Relaxed structures: I4/m Ti4O5(001) on Fm-3m TiN(100)

1 cell of Ti4O5(001) on 5 of TiN(100), with [010] along [01-3]; the film is strained by +1.6% and +1.6% in the plane and −0.5% along its normal. The learned potential PET-MAD placed the film on the substrate, for up to three pairs of terminations. DFT then relaxed up to 6 Å on each side of the interface, with the rest of the substrate held and the rest of the film rigid, and the same atoms of each slab alone.

The interface (30 N, 30 O and 54 Ti atoms), relaxed in r2SCAN+rVV10:
114
Lattice="2.9929 5.9858 0 -5.9858 2.9929 0 0 0 36" pbc="T T F"
N -5.984 2.993 6.502
N -2.991 2.993 6.502
N 0.001 2.993 6.502
N -2.991 5.985 6.502
N 0.001 5.985 6.502
Ti -1.496 1.494 6.685
Ti -4.489 4.487 6.685
Ti -1.496 4.487 6.685
Ti 1.497 4.487 6.685
Ti -1.496 7.48 6.685
N -1.497 1.495 8.666
Ti -2.995 2.991 8.686
Ti -0.002 2.991 8.686
N -4.49 4.488 8.666
N -1.497 4.488 8.666
N 1.496 4.488 8.666
Ti -2.995 5.984 8.686
Ti -0.002 5.984 8.686
Ti 2.991 5.984 8.686
N -1.497 7.481 8.666
Ti -1.499 1.496 10.766
N -2.993 2.992 10.795
N 0 2.992 10.795
Ti -4.492 4.489 10.766
Ti -1.499 4.489 10.766
Ti 1.494 4.489 10.766
N -2.993 5.984 10.795
N 0 5.985 10.795
N 2.992 5.984 10.795
Ti -1.499 7.482 10.766
N -1.499 1.5 12.891
Ti -2.995 2.993 12.883
Ti 0.008 2.996 12.91
N -4.49 4.484 12.891
N -1.502 4.487 12.891
N 1.495 4.489 12.86
Ti -2.997 5.994 12.911
Ti 0.001 5.976 12.912
Ti 2.982 5.981 12.911
N -1.494 7.483 12.891
Ti -1.508 1.505 15.035
N -2.994 2.992 14.993
N 0.005 2.992 15.012
Ti -4.481 4.48 15.031
Ti -1.504 4.483 15.028
Ti 1.496 4.488 14.955
N -2.995 5.991 15.012
N -0.001 5.979 15.011
N 2.986 5.986 15.011
Ti -1.492 7.489 15.028
N -1.493 1.506 17.118
Ti -2.995 2.993 17.105
Ti 0.061 3.039 17.079
N -4.495 4.478 17.117
N -1.506 4.493 17.12
N 1.495 4.489 17.101
Ti 0.047 5.921 17.075
Ti 2.93 5.94 17.076
Ti -3.042 6.049 17.079
N -1.488 7.478 17.122
Ti -1.608 1.498 19.147
O 0.009 0.097 19.222
O -0.007 2.896 19.218
Ti -1.496 4.383 19.157
Ti -4.378 4.49 19.151
O -2.9 5.972 19.219
O -0.094 6.002 19.221
Ti -1.499 7.588 19.155
O -2.995 2.994 19.289
O -1.384 1.522 21.229
O -4.608 4.471 21.239
O 1.495 4.485 21.233
O -1.463 4.605 21.245
O -1.532 7.369 21.238
Ti 0.039 3.121 21.265
Ti -3.122 5.945 21.295
Ti 0.139 6.017 21.303
Ti -3.046 8.856 21.277
Ti -1.651 1.43 23.284
O -0.083 2.905 23.3
O -3 2.986 23.267
O -5.92 3.094 23.31
Ti -1.644 4.415 23.283
Ti -4.333 4.553 23.301
O -0.097 5.894 23.317
O -2.932 6.105 23.298
Ti -1.393 7.577 23.271
O -1.43 1.575 25.35
Ti 0.08 3.069 25.319
O 1.486 4.479 25.304
O -1.443 4.577 25.339
Ti -3.146 5.937 25.288
Ti 2.873 5.911 25.327
Ti 0.158 6.022 25.317
O -1.564 7.393 25.329
O -4.588 4.424 25.367
O -0.061 5.846 27.312
O -2.958 6.106 27.301
O -0.077 2.915 27.384
O -3.004 2.979 27.386
O -5.928 3.05 27.383
Ti -1.674 1.425 27.451
Ti -1.651 4.446 27.456
Ti -4.326 4.535 27.457
Ti -1.379 7.508 27.454
Ti -0.015 3.08 29.299
Ti -3.036 5.803 29.275
Ti 0.035 6.141 29.278
Ti -2.985 8.85 29.299
O -1.342 1.45 29.523
O -4.652 4.506 29.528
O -1.387 4.549 29.529
O 1.492 4.475 29.521
O -1.607 7.389 29.533

The strained slab of I4/m Ti4O5(001) alone (30 O and 24 Ti atoms), relaxed in r2SCAN+rVV10:
54
Lattice="2.9929 5.9858 0 -5.9858 2.9929 0 0 0 24" pbc="T T F"
O -2.98 3.061 6.699
O -0.13 6.03 6.733
O -2.83 6.074 6.725
O -0.089 2.909 6.813
O -5.867 3.204 6.83
Ti -1.626 1.432 6.997
Ti -1.457 4.476 7.005
Ti -4.332 4.691 6.995
Ti -1.502 7.619 7.007
Ti 0.106 3.167 8.825
Ti -3.125 6.024 8.795
Ti 2.897 5.959 8.839
Ti 0.156 6.088 8.816
O 1.505 4.555 8.94
O -1.396 1.636 8.961
O -4.579 4.502 8.967
O -1.433 4.656 8.957
O -1.54 7.464 8.952
O -0.053 2.954 10.948
O -0.102 6.022 10.944
O -2.883 6.1 10.916
O 0.065 0.176 10.958
Ti -1.622 1.521 11.024
O -2.992 3.049 10.966
Ti -1.579 4.445 11.005
Ti -4.328 4.601 11.044
Ti -1.428 7.657 10.993
O -1.415 1.633 13.032
Ti 0.095 3.127 13.001
O -4.573 4.482 13.049
O 1.501 4.538 12.986
O -1.428 4.635 13.021
Ti -3.132 5.995 12.97
Ti 2.888 5.969 13.009
Ti 0.173 6.08 12.999
O -1.549 7.452 13.011
O -0.046 5.904 14.994
O -2.943 6.165 14.983
Ti -1.659 1.483 15.133
O -2.989 3.038 15.068
O -0.062 2.973 15.066
O -5.913 3.109 15.065
Ti -1.636 4.505 15.138
Ti -4.311 4.593 15.139
Ti -1.364 7.566 15.136
Ti 0 3.138 16.981
Ti -3.021 5.862 16.957
Ti 0.05 6.199 16.96
Ti -2.97 8.908 16.982
O -1.328 1.508 17.206
O 1.507 4.534 17.203
O -4.637 4.565 17.21
O -1.372 4.607 17.211
O -1.592 7.447 17.215
